Relaxed structures from a DFT study of gaseous OsMe; name: methylosmium

They can include metastable forms and fragments. An ion may have rearranged or come apart. Learned potentials proposed many of the starting structures.

The neutral form of OsMe (1 C, 3 H and 1 Os atoms, quartet), relaxed in ωB97X-D3(BJ):
5
pbc="F F F"
Os -0.727 0.479 -1.596
C 0.074 -0.051 0.166
H 0.152 -1.142 0.214
H 1.067 0.403 0.239
H -0.567 0.312 0.977

The cation of OsMe (1 C, 3 H and 1 Os atoms, charge +1, quintet), relaxed in ωB97X-D3(BJ):
5
pbc="F F F"
Os -0.715 0.467 -1.589
C 0.078 -0.051 0.174
H 0.154 -1.144 0.206
H 1.07 0.411 0.246
H -0.587 0.317 0.963

The anion of OsMe (1 C, 3 H and 1 Os atoms, charge -1, triplet), relaxed in ωB97X-D3(BJ):
5
pbc="F F F"
Os 1.119 0.622 -1.343
C -0.098 -0.054 0.117
H -0.701 0.766 0.551
H -0.8 -0.819 -0.266
H 0.48 -0.515 0.941
